Relaxed crystal structures

YNi9Zn2 (P4/mbm), relaxed in r2SCAN:
{"group": "P4/mbm", "cell": {"a": 7.98, "c": 4.684}, "sites": [["Y", "2a", 0, 0, 0], ["Ni", "2c", 0, 0.5, 0.5], ["Ni", "8j", 0.0649, 0.2105, 0.5], ["Ni", "8k", 0.1784, 0.6784, 0.2429], ["Zn", "4g", 0.3823, 0.8823, 0]]}

FeNi4Zn3 (P4/mmm), relaxed in r2SCAN:
{"group": "P4/mmm", "cell": {"a": 2.676, "c": 12.897}, "sites": [["Fe", "1a", 0, 0, 0], ["Ni", "2h", 0.5, 0.5, 0.1214], ["Ni", "2h", 0.5, 0.5, 0.375], ["Zn", "1b", 0, 0, 0.5], ["Zn", "2g", 0, 0, 0.2502]]}

GdNiZn (Pnma), relaxed in r2SCAN:
{"group": "Pnma", "cell": {"a": 6.766, "b": 4.006, "c": 7.881}, "sites": [["Gd", "4c", 0.0405, 0.25, 0.685], ["Zn", "4c", 0.1375, 0.25, 0.0603], ["Ni", "4c", 0.2629, 0.25, 0.3782]]}
